Relaxed structures: I41/amd Sn(100) on P-3m1 CaMg2As2(0001)

6 cells of Sn(100) on 7 of CaMg2As2(0001), with [013] along [5-4-10]; the film is strained by +4.0% and −1.7% in the plane and −0.4% along its normal. The learned potential PET-MAD placed the film on the substrate, for up to three pairs of terminations. DFT then relaxed up to 6 Å on each side of the interface, with the rest of the substrate held and the rest of the film rigid, and the same atoms of each slab alone.

The interface (As42Ca21Mg42Sn48), relaxed in r2SCAN+rVV10:
153
Lattice="-2.1677 11.2638 0 -8.6709 -7.5092 0 0 0 44.8" pbc="T T F"
Mg -8.674 -2.499 7.1
Mg -4.338 -2.499 7.1
Mg -6.506 1.256 7.1
Mg -2.171 1.256 7.1
Mg -8.674 5.011 7.1
Mg -4.338 5.011 7.1
Mg -2.171 8.765 7.1
As -8.673 -5.003 7.719
As -6.505 -1.248 7.719
As -2.17 -1.248 7.719
As -8.673 2.506 7.719
As -4.337 2.506 7.719
As -6.505 6.261 7.719
As -2.17 6.261 7.719
Ca -8.667 -7.505 9.553
Ca -6.5 -3.75 9.553
Ca -8.667 0.004 9.553
Ca -4.332 0.004 9.553
Ca -6.5 3.759 9.553
Ca -2.164 3.759 9.553
Ca -4.332 7.513 9.553
As -8.671 -2.504 11.301
As -4.335 -2.504 11.301
As -6.503 1.251 11.301
As -2.167 1.251 11.301
As -8.671 5.006 11.301
As -4.335 5.006 11.301
As -2.167 8.76 11.301
Mg -8.671 -5.006 12.119
Mg -6.503 -1.251 12.119
Mg -2.168 -1.251 12.119
Mg -8.671 2.503 12.119
Mg -4.335 2.503 12.119
Mg -6.503 6.258 12.119
Mg -2.168 6.258 12.119
Mg -8.671 -2.503 14.022
Mg -4.335 -2.503 14.022
Mg -6.503 1.252 14.022
Mg -2.168 1.252 14.022
Mg -8.671 5.006 14.022
Mg -4.335 5.006 14.022
Mg -2.168 8.761 14.022
As -8.671 -5.006 14.84
As -6.503 -1.251 14.84
As -2.168 -1.251 14.84
As -8.671 2.503 14.84
As -4.335 2.503 14.84
As -6.503 6.258 14.84
As -2.168 6.258 14.84
Ca -6.503 -3.755 16.62
Ca -8.671 0 16.62
Ca -4.335 0 16.62
Ca 0 0 16.62
Ca -6.503 3.755 16.62
Ca -2.168 3.755 16.62
Ca -4.335 7.509 16.62
As -8.671 -2.503 18.4
As -4.335 -2.503 18.4
As -6.503 1.252 18.4
As -2.168 1.252 18.4
As -8.671 5.006 18.4
As -4.335 5.006 18.4
As -2.168 8.761 18.4
Mg -8.671 -5.006 19.219
Mg -6.503 -1.251 19.219
Mg -2.168 -1.251 19.219
Mg -8.671 2.503 19.219
Mg -4.335 2.503 19.219
Mg -6.503 6.258 19.219
Mg -2.168 6.258 19.219
Mg -8.671 -2.503 21.121
Mg -4.335 -2.503 21.121
Mg -6.503 1.252 21.121
Mg -2.168 1.252 21.121
Mg -8.671 5.006 21.121
Mg -4.335 5.006 21.121
Mg -2.168 8.761 21.121
As -8.659 -5.012 21.935
As -2.167 -1.252 21.916
As -6.502 -1.239 21.936
As -4.342 2.511 21.95
As -2.178 6.254 21.935
As -8.661 2.507 21.954
As -6.504 6.25 21.951
Ca -6.499 -3.721 23.693
Ca -8.697 -0.012 23.697
Ca -4.302 0.005 23.701
Ca -2.14 3.742 23.691
Ca -4.346 7.54 23.703
Ca -2.185 11.236 23.702
Ca -6.496 3.764 23.755
As -8.664 -2.5 25.407
As -4.327 -2.458 25.413
As -2.143 1.231 25.39
As -2.191 8.755 25.421
As -6.473 1.286 25.608
As -8.646 4.99 25.619
As -4.364 5.019 25.61
Mg -8.717 -4.994 26.245
Mg -6.496 -1.286 26.254
Mg -2.16 -1.246 26.348
Mg -8.743 2.449 26.308
Mg -4.21 2.473 26.316
Mg -2.127 6.28 26.251
Mg -6.513 6.39 26.296
Sn -6.407 1.619 28.566
Sn -8.144 4.808 28.578
Sn -4.885 4.892 28.581
Sn -5.037 -3.352 28.983
Sn -3.808 -0.396 29.02
Sn -0.698 -0.003 28.964
Sn -9.589 1.371 29.013
Sn -2.774 2.655 29.021
Sn -4.053 7.983 28.97
Sn -8.333 -4.349 29.07
Sn -7.317 -1.308 29.107
Sn -1.633 5.76 29.107
Sn -6.048 1.908 31.84
Sn -8.15 4.277 31.803
Sn -5.116 5.255 31.834
Sn -8.14 -4.469 31.917
Sn -5.195 -3.627 31.898
Sn -7.294 -0.9 31.935
Sn -3.796 -0.777 31.899
Sn -0.799 0.266 31.885
Sn -9.541 1.452 31.914
Sn -3.106 2.673 31.894
Sn -1.635 5.446 31.948
Sn -3.837 8.076 31.885
Sn -8.485 -4.088 34.843
Sn -4.847 -3.908 34.848
Sn -7.015 -1.405 34.848
Sn -4.15 -0.333 34.843
Sn -0.512 -0.153 34.848
Sn -9.182 1.098 34.848
Sn -6.318 2.17 34.843
Sn -2.679 2.35 34.848
Sn -8.485 4.673 34.843
Sn -4.847 4.853 34.848
Sn -1.982 5.925 34.843
Sn -4.15 8.428 34.843
Sn -8.154 -4.468 37.772
Sn -5.155 -3.547 37.782
Sn -7.323 -1.043 37.782
Sn -3.818 -0.713 37.772
Sn -0.82 0.208 37.782
Sn -9.491 1.46 37.782
Sn -5.986 1.79 37.772
Sn -2.987 2.711 37.782
Sn -8.154 4.293 37.772
Sn -5.155 5.214 37.782
Sn -1.65 5.545 37.772
Sn -3.818 8.048 37.772

The strained slab of I41/amd Sn(100) alone (Sn48), relaxed in r2SCAN+rVV10:
48
Lattice="-2.1677 11.2638 0 -8.6709 -7.5092 0 0 0 22.4" pbc="T T F"
Sn -8.155 -4.428 6.792
Sn -5.123 -3.533 6.794
Sn -7.291 -1.03 6.794
Sn -3.819 -0.674 6.792
Sn -0.787 0.221 6.794
Sn -9.458 1.473 6.794
Sn -5.987 1.829 6.792
Sn -2.955 2.724 6.794
Sn -8.155 4.333 6.792
Sn -5.123 5.227 6.794
Sn -1.652 5.584 6.792
Sn -3.819 8.087 6.792
Sn -8.116 -4.468 9.716
Sn -5.159 -3.493 9.719
Sn -7.326 -0.99 9.719
Sn -3.781 -0.714 9.716
Sn -0.823 0.262 9.719
Sn -9.494 1.513 9.719
Sn -5.948 1.789 9.716
Sn -2.991 2.765 9.719
Sn -8.116 4.292 9.716
Sn -5.159 5.268 9.719
Sn -1.613 5.544 9.716
Sn -3.781 8.047 9.716
Sn -8.461 -4.069 12.657
Sn -4.822 -3.889 12.661
Sn -6.99 -1.386 12.661
Sn -4.125 -0.315 12.657
Sn -0.487 -0.135 12.661
Sn -9.158 1.117 12.661
Sn -6.293 2.188 12.657
Sn -2.655 2.368 12.661
Sn -8.461 4.692 12.657
Sn -4.822 4.871 12.661
Sn -1.957 5.943 12.657
Sn -4.125 8.446 12.657
Sn -8.129 -4.449 15.586
Sn -5.13 -3.528 15.595
Sn -7.298 -1.025 15.595
Sn -3.793 -0.695 15.586
Sn -0.795 0.226 15.595
Sn -9.466 1.478 15.595
Sn -5.961 1.808 15.586
Sn -2.963 2.73 15.595
Sn -8.129 4.311 15.586
Sn -5.13 5.233 15.595
Sn -1.626 5.563 15.586
Sn -3.793 8.066 15.586
